Relaxed crystal structures

Zr3Zn2AlN (Fd-3m), relaxed in r2SCAN:
{"group": "Fd-3m", "origin": 2, "cell": {"a": 12.153}, "sites": [["Zr", "48f", 0.4405, 0.125, 0.125], ["Al", "16c", 0, 0, 0], ["Zn", "32e", 0.207, 0.207, 0.207], ["N", "16d", 0.5, 0.5, 0.5]]}

Zr3Ni2AlN (Fd-3m), relaxed in r2SCAN:
{"group": "Fd-3m", "origin": 2, "cell": {"a": 11.859}, "sites": [["Zr", "48f", 0.4339, 0.125, 0.125], ["Al", "16c", 0, 0, 0], ["Ni", "32e", 0.2083, 0.2083, 0.2083], ["N", "16d", 0.5, 0.5, 0.5]]}

Zr3Al2SiN (Fd-3m), relaxed in r2SCAN:
{"group": "Fd-3m", "origin": 2, "cell": {"a": 12.128}, "sites": [["Zr", "48f", 0.437, 0.125, 0.125], ["Si", "16c", 0, 0, 0], ["Al", "32e", 0.2078, 0.2078, 0.2078], ["N", "16d", 0.5, 0.5, 0.5]]}

Zr3AlSi2N (Fd-3m), relaxed in r2SCAN:
{"group": "Fd-3m", "origin": 2, "cell": {"a": 12.05}, "sites": [["Zr", "48f", 0.431, 0.125, 0.125], ["Al", "16c", 0, 0, 0], ["Si", "32e", 0.2172, 0.2172, 0.2172], ["N", "16d", 0.5, 0.5, 0.5]]}

Zr3TiPt2N (Fd-3m), relaxed in r2SCAN:
{"group": "Fd-3m", "origin": 2, "cell": {"a": 12.268}, "sites": [["Zr", "48f", 0.4395, 0.125, 0.125], ["Ti", "16c", 0, 0, 0], ["Pt", "32e", 0.214, 0.214, 0.214], ["N", "16d", 0.5, 0.5, 0.5]]}

Zr3Cu2AlN (Fd-3m), relaxed in PBEsol:
{"group": "Fd-3m", "origin": 2, "cell": {"a": 11.886}, "sites": [["Zr", "48f", 0.4351, 0.125, 0.125], ["Al", "16c", 0, 0, 0], ["Cu", "32e", 0.2052, 0.2052, 0.2052], ["N", "16d", 0.5, 0.5, 0.5]]}

Zr4Au2B (Fd-3m), relaxed in PBEsol:
{"group": "Fd-3m", "origin": 2, "cell": {"a": 12.739}, "sites": [["Zr", "48f", 0.4378, 0.125, 0.125], ["Zr", "16c", 0, 0, 0], ["Au", "32e", 0.2141, 0.2141, 0.2141], ["B", "16d", 0.5, 0.5, 0.5]]}

Zr3NiAl2N (Fd-3m), relaxed in PBEsol:
{"group": "Fd-3m", "origin": 2, "cell": {"a": 11.942}, "sites": [["Zr", "48f", 0.4352, 0.125, 0.125], ["Ni", "16c", 0, 0, 0], ["Al", "32e", 0.2044, 0.2044, 0.2044], ["N", "16d", 0.5, 0.5, 0.5]]}

Zr3PtAl2N (Fd-3m), relaxed in PBEsol:
{"group": "Fd-3m", "origin": 2, "cell": {"a": 12.072}, "sites": [["Zr", "48f", 0.4367, 0.125, 0.125], ["Pt", "16c", 0, 0, 0], ["Al", "32e", 0.2062, 0.2062, 0.2062], ["N", "16d", 0.5, 0.5, 0.5]]}

Zr3NiAl2N (Fd-3m), relaxed in r2SCAN:
{"group": "Fd-3m", "origin": 2, "cell": {"a": 12.02}, "sites": [["Zr", "48f", 0.4351, 0.125, 0.125], ["Ni", "16c", 0, 0, 0], ["Al", "32e", 0.204, 0.204, 0.204], ["N", "16d", 0.5, 0.5, 0.5]]}
